Relaxed structures: I-42d CuPN2(110) on P-4m2 AlInAs2(112) [zincblende (110)]

4 cells of CuPN2(110) on 2 of AlInAs2(112), with [3-31] along [20-1]; the film is strained by +3.1% and −2.2% in the plane and +0.0% along its normal. The learned potential PET-MAD placed the film on the substrate, for up to three pairs of terminations. DFT then relaxed up to 6 Å on each side of the interface, with the rest of the substrate held and the rest of the film rigid, and the same atoms of each slab alone.

The interface (22 Al, 44 As, 48 Cu, 22 In, 96 N and 48 P atoms), relaxed in r2SCAN+rVV10:
280
Lattice="5.8546 8.3105 0 -5.8546 8.3105 0 0 0 56" pbc="T T F"
As -1.545 10.134 7.553
As 4.309 10.134 7.553
As -1.749 6.201 7.727
As 4.106 6.201 7.727
In -0.421 4.046 8.314
In -0.421 12.356 8.314
Al -0.433 8.14 8.359
Al 5.421 8.14 8.359
In -2.907 10.237 9.83
In 2.947 10.237 9.83
Al -2.927 6.101 9.883
Al 2.928 6.101 9.883
As -4.395 8.08 9.877
As 1.459 8.08 9.877
As 1.482 4.103 10.07
As 1.482 12.414 10.07
As -1.48 6.022 11.918
As -1.48 14.332 11.918
Al -0.013 4.028 12.048
Al -0.013 12.339 12.048
In -0.025 8.201 12.054
As -1.504 10.363 12.086
As 4.35 10.363 12.086
In -0.025 16.512 12.054
As 1.464 3.958 14.012
As 1.464 12.268 14.012
In -2.927 6.125 14.101
In 2.927 6.125 14.101
Al -2.927 10.28 14.101
Al 2.927 10.28 14.101
As -4.391 8.292 14.19
As 1.464 8.292 14.19
As -1.464 10.206 16.09
As 4.391 10.206 16.09
In 0 4.063 16.179
Al 0 8.218 16.179
In 0 12.373 16.179
Al 0 16.529 16.179
As -1.464 6.23 16.268
As -1.464 14.541 16.268
As -4.391 8.144 18.168
As 1.464 8.144 18.168
As 1.464 4.168 18.346
Al -2.927 6.156 18.257
Al 2.927 6.156 18.257
In -2.927 10.311 18.257
In 2.927 10.311 18.257
As 1.464 12.478 18.346
As -1.464 6.081 20.245
As -1.464 14.392 20.245
Al 0 4.093 20.334
In 0 8.249 20.334
Al 0 12.404 20.334
In 0 16.559 20.334
As -1.464 2.106 20.423
As -1.464 10.416 20.423
As 1.464 4.019 22.323
As 1.464 12.33 22.323
In -2.927 6.187 22.412
In 2.927 6.187 22.412
Al -2.927 10.342 22.412
Al 2.927 10.342 22.412
As -4.391 8.354 22.501
As 1.464 8.354 22.501
Al -0.103 8.313 24.405
As -1.524 10.303 24.437
In 0.033 4.035 24.542
As -1.414 6.228 24.52
As 4.346 10.242 24.453
In 0.06 12.393 24.547
As -1.416 14.562 24.531
Al 0.002 16.596 24.496
Al 2.771 6.181 26.323
As 1.462 8.252 26.267
Al -2.957 6.013 26.426
As -4.276 8.128 26.423
In 2.858 10.495 26.638
In -2.876 10.348 26.717
As 1.415 4.168 26.821
As 1.271 12.544 26.878
As -1.617 5.89 28.432
As 3.79 6.603 28.411
In 0.079 7.87 28.381
In -0.052 16.491 28.407
As -1.201 2.205 28.629
As -0.855 10.583 28.71
Al 0.213 4.382 29.092
Cu 2.207 13.279 29.254
Al -1.402 12.865 29.404
N 1.398 5.484 30.247
Cu 2.323 7.224 30.203
N -5.393 7.752 30.446
N 2.52 11.757 30.457
N -1.052 10.04 30.58
P 3.463 10.455 30.596
Cu 0.651 11.125 30.614
P 0.948 14.529 30.638
P 2.376 4.195 30.672
N 1.057 3.088 30.824
P -0.664 8.411 30.767
Cu -4.493 9.425 30.759
N -1.924 7.448 30.981
N 2.488 9.133 30.952
N -0.427 13.473 30.95
N -1.227 2.071 31.864
Cu 0.651 6.214 31.886
Cu 5.074 8.325 31.901
N -4.024 6.157 32.079
N 0.3 8.221 32.147
Cu -2.219 10.402 32.124
N -2.662 12.498 32.141
P 0.036 3.095 32.193
P -2.814 7.265 32.284
P 1.592 9.207 32.342
Cu 2.367 12.444 32.278
P -1.353 13.483 32.332
N -0.5 4.618 32.517
N 3.961 6.7 32.587
N -3.436 8.79 32.59
N 1.024 10.751 32.617
N 0.901 2.518 33.502
N -1.939 6.689 33.585
N 2.487 8.722 33.626
N -0.439 12.886 33.576
P -1.358 5.157 33.808
P -4.351 9.308 33.83
Cu 3.797 10.38 33.83
P 0.1 11.34 33.843
Cu 2.237 4.12 33.927
P 3.044 7.183 33.855
Cu 0.857 14.559 33.883
Cu -0.658 8.314 33.959
N -2.608 4.109 34.099
N 1.774 6.181 34.087
N -5.578 8.261 34.089
N -1.178 10.342 34.087
N -0.424 5.151 35.17
N 3.973 7.196 35.215
N -3.399 9.334 35.187
N 1.045 11.366 35.194
Cu 0.095 3.107 35.341
P 0.83 6.181 35.421
Cu -2.829 7.269 35.358
P 5.206 8.254 35.436
Cu 1.557 9.322 35.382
P -2.122 10.332 35.432
P 2.286 12.415 35.44
Cu -1.343 13.456 35.361
N 0.244 7.713 35.709
N 4.635 9.791 35.709
N -2.683 11.868 35.709
N 1.708 13.946 35.709
N 1.707 5.632 36.714
N -1.221 9.787 36.714
N 3.171 11.865 36.714
N 0.243 16.02 36.714
P 2.272 4.096 36.984
Cu -1.373 5.162 37.044
Cu 3.018 7.24 37.044
P -0.656 8.251 36.984
Cu -4.3 9.318 37.044
P 3.735 10.329 36.984
Cu 0.091 11.395 37.044
P 0.808 14.484 36.984
N 1.028 3.058 37.246
N -1.899 7.213 37.246
N 2.492 9.291 37.246
N -0.436 13.446 37.246
N -1.165 2.02 38.324
N -4.093 6.175 38.324
N 0.298 8.253 38.324
N -2.629 12.408 38.324
Cu 0.823 6.206 38.523
Cu 5.214 8.283 38.523
Cu -2.104 10.361 38.523
Cu 2.287 12.439 38.523
P 0.077 3.059 38.587
P -2.851 7.215 38.587
P 1.54 9.292 38.587
P -1.387 13.447 38.587
N -0.488 4.597 38.856
N 3.903 6.674 38.856
N -3.415 8.752 38.856
N 0.976 10.829 38.856
N 0.975 2.516 39.861
N -1.952 6.671 39.861
N 2.439 8.749 39.861
N -0.489 12.904 39.861
P -1.387 5.135 40.132
P 3.003 7.213 40.132
P -4.315 9.29 40.132
P 0.076 11.368 40.132
Cu 2.286 4.123 40.191
Cu -0.641 8.279 40.191
Cu 3.75 10.356 40.191
Cu 0.823 14.511 40.191
N -2.631 4.097 40.394
N 1.76 6.174 40.394
N -5.558 8.252 40.394
N -1.167 10.329 40.394
N -0.433 5.136 41.472
N 3.957 7.214 41.472
N -3.361 9.291 41.472
N 1.03 11.369 41.472
Cu 0.091 3.089 41.671
P 0.808 6.176 41.734
Cu -2.836 7.245 41.671
P 5.199 8.253 41.734
Cu 1.555 9.322 41.671
P -2.119 10.331 41.734
P 2.272 12.409 41.734
Cu -1.373 13.477 41.671
N 0.244 7.713 42.004
N 4.635 9.791 42.004
N -2.683 11.868 42.004
N 1.708 13.946 42.004
N 1.707 5.632 43.009
N -1.221 9.787 43.009
N 3.171 11.865 43.009
N 0.243 16.02 43.009
P 2.272 4.096 43.279
Cu -1.373 5.162 43.339
Cu 3.018 7.24 43.339
P -0.656 8.251 43.279
Cu -4.3 9.318 43.339
P 3.735 10.329 43.279
Cu 0.091 11.395 43.339
P 0.808 14.484 43.279
N 1.023 3.06 43.508
N -1.904 7.215 43.508
N 2.487 9.293 43.508
N -0.44 13.448 43.508
N -1.184 2.031 44.632
N -4.111 6.186 44.632
N 0.279 8.264 44.632
N -2.648 12.419 44.632
Cu 0.82 6.222 44.801
Cu 5.211 8.299 44.801
Cu -2.107 10.377 44.801
Cu 2.284 12.454 44.801
P 0.074 3.056 44.858
P -2.853 7.211 44.858
P 1.538 9.288 44.858
P -1.389 13.444 44.858
N -0.479 4.598 45.113
N 3.912 6.676 45.113
N -3.406 8.753 45.113
N 0.985 10.831 45.113
N 0.964 2.523 46.12
N -1.963 6.678 46.12
N 2.428 8.756 46.12
N -0.5 12.911 46.12
P -1.371 5.161 46.398
P 3.019 7.239 46.398
P -4.299 9.317 46.398
P 0.092 11.394 46.398
N -2.567 4.05 46.673
Cu 2.244 4.045 46.713
N 1.824 6.127 46.673
N -5.495 8.205 46.673
Cu -0.684 8.2 46.713
N -1.104 10.282 46.673
Cu 3.707 10.277 46.713
Cu 0.78 14.433 46.713
N -0.424 5.257 47.742
P 0.57 6.56 47.655
N 3.967 7.335 47.742
P 4.961 8.638 47.655
N -3.351 9.412 47.742
P -2.357 10.715 47.655
N 1.04 11.49 47.742
P 2.034 12.793 47.655
Cu -0.297 3.341 48.164
Cu -3.224 7.496 48.164
Cu 1.167 9.574 48.164
Cu -1.76 13.729 48.164
N -1.033 1.633 48.456
N -3.96 5.788 48.456
N 0.431 7.866 48.456
N -2.496 12.021 48.456

The strained slab of I-42d CuPN2(110) alone (48 Cu, 96 N and 48 P atoms), relaxed in r2SCAN+rVV10:
192
Lattice="5.8546 8.3105 0 -5.8546 8.3105 0 0 0 32" pbc="T T F"
N -2.5 3.715 6.85
N 1.891 5.793 6.85
N -5.427 7.87 6.85
N -1.036 9.948 6.85
Cu -1.801 5.44 7.081
Cu 2.59 7.518 7.081
Cu -4.728 9.595 7.081
Cu -0.337 11.673 7.081
N 1.028 3.176 7.582
N -1.9 7.331 7.582
N 2.491 9.409 7.582
N -0.436 13.564 7.582
P 2.008 4.489 7.683
P -0.919 8.644 7.683
P 3.471 10.722 7.683
P 0.544 14.877 7.683
N -1.111 1.968 8.645
N -4.038 6.123 8.645
Cu 0.769 6.125 8.591
N 0.352 8.201 8.645
Cu 5.16 8.203 8.591
Cu -2.159 10.28 8.591
N -2.575 12.356 8.645
Cu 2.232 12.358 8.591
P 0.089 3.074 8.938
P -2.838 7.229 8.938
P 1.553 9.307 8.938
P -1.374 13.462 8.938
N -0.492 4.584 9.235
N 3.899 6.662 9.235
N -3.419 8.739 9.235
N 0.972 10.817 9.235
N 0.977 2.5 10.213
N -1.95 6.656 10.213
N 2.441 8.733 10.213
N -0.487 12.889 10.213
P -1.389 5.12 10.488
P 3.002 7.197 10.488
P -4.316 9.275 10.488
P 0.075 11.352 10.488
Cu 2.265 4.143 10.57
Cu -0.662 8.299 10.57
Cu 3.729 10.376 10.57
Cu 0.802 14.531 10.57
N -2.648 4.096 10.725
N 1.743 6.173 10.725
N -5.575 8.251 10.725
N -1.185 10.329 10.725
N -0.447 5.138 11.84
N 3.944 7.215 11.84
N -3.374 9.293 11.84
N 1.017 11.371 11.84
Cu 0.092 3.086 12.011
Cu -2.835 7.242 12.011
Cu 1.556 9.319 12.011
Cu -1.372 13.474 12.011
P 0.807 6.168 12.078
P 5.198 8.245 12.078
P -2.12 10.323 12.078
P 2.271 12.4 12.078
N 0.236 7.703 12.352
N 4.627 9.78 12.352
N -2.692 11.858 12.352
N 1.699 13.936 12.352
N 1.698 5.622 13.357
N -1.229 9.777 13.357
N 3.162 11.855 13.357
N 0.235 16.01 13.357
P 2.263 4.086 13.627
P -0.664 8.241 13.627
P 3.727 10.319 13.627
P 0.8 14.474 13.627
Cu -1.381 5.152 13.687
Cu 3.01 7.229 13.687
Cu -4.309 9.307 13.687
Cu 0.082 11.385 13.687
N 1.02 3.047 13.889
N -1.907 7.203 13.889
N 2.483 9.28 13.889
N -0.444 13.436 13.889
N -1.174 2.009 14.967
N -4.101 6.165 14.967
N 0.29 8.242 14.967
N -2.637 12.398 14.967
P 0.068 3.049 15.229
Cu 0.815 6.195 15.166
P -2.859 7.204 15.229
Cu 5.205 8.273 15.166
P 1.532 9.282 15.229
Cu -2.113 10.351 15.166
Cu 2.278 12.428 15.166
P -1.395 13.437 15.229
N -0.496 4.586 15.499
N 3.895 6.664 15.499
N -3.423 8.742 15.499
N 0.968 10.819 15.499
N 0.967 2.505 16.504
N -1.961 6.661 16.504
N 2.43 8.738 16.504
N -0.497 12.894 16.504
Cu 2.278 4.113 16.834
P -1.396 5.125 16.774
P 2.995 7.202 16.774
Cu -0.649 8.268 16.834
P -4.323 9.28 16.774
Cu 3.741 10.346 16.834
P 0.068 11.357 16.774
Cu 0.814 14.501 16.834
N -2.639 4.086 17.036
N 1.752 6.164 17.036
N -5.567 8.242 17.036
N -1.176 10.319 17.036
N -0.442 5.126 18.114
N 3.949 7.203 18.114
N -3.369 9.281 18.114
N 1.022 11.359 18.114
Cu 0.083 3.079 18.313
Cu -2.845 7.234 18.313
Cu 1.546 9.312 18.313
Cu -1.381 13.467 18.313
P 0.8 6.165 18.377
P 5.191 8.243 18.377
P -2.127 10.321 18.377
P 2.264 12.398 18.377
N 0.236 7.703 18.647
N 4.627 9.78 18.647
N -2.692 11.858 18.647
N 1.699 13.936 18.647
N 1.698 5.622 19.652
N -1.229 9.777 19.652
N 3.162 11.855 19.652
N 0.235 16.01 19.652
P 2.263 4.086 19.922
P -0.664 8.241 19.922
P 3.727 10.319 19.922
P 0.8 14.474 19.922
Cu -1.381 5.152 19.982
Cu 3.01 7.229 19.982
Cu -4.309 9.307 19.982
Cu 0.082 11.385 19.982
N 1.015 3.049 20.151
N -1.912 7.204 20.151
N 2.479 9.282 20.151
N -0.449 13.437 20.151
N -1.192 2.02 21.274
N -4.12 6.176 21.274
N 0.271 8.253 21.274
N -2.656 12.409 21.274
Cu 0.812 6.211 21.444
Cu 5.203 8.289 21.444
Cu -2.115 10.367 21.444
Cu 2.276 12.444 21.444
P 0.066 3.045 21.501
P -2.861 7.2 21.501
P 1.53 9.278 21.501
P -1.398 13.433 21.501
N -0.487 4.588 21.756
N 3.904 6.665 21.756
N -3.415 8.743 21.756
N 0.976 10.821 21.756
N 0.956 2.513 22.762
N -1.972 6.668 22.762
N 2.419 8.746 22.762
N -0.508 12.901 22.762
P -1.38 5.151 23.04
P 3.011 7.229 23.04
P -4.307 9.306 23.04
P 0.084 11.384 23.04
N -2.576 4.039 23.316
N 1.815 6.117 23.316
N -5.503 8.194 23.316
N -1.112 10.272 23.316
Cu 2.235 4.034 23.356
Cu -0.692 8.189 23.356
Cu 3.699 10.267 23.356
Cu 0.772 14.422 23.356
P 0.562 6.55 24.298
P 4.953 8.627 24.298
P -2.365 10.705 24.298
P 2.025 12.783 24.298
N -0.432 5.247 24.385
N 3.959 7.324 24.385
N -3.359 9.402 24.385
N 1.032 11.48 24.385
Cu -0.305 3.33 24.807
Cu -3.232 7.486 24.807
Cu 1.158 9.563 24.807
Cu -1.769 13.718 24.807
N -1.041 1.623 25.099
N -3.968 5.778 25.099
N 0.422 7.855 25.099
N -2.505 12.011 25.099
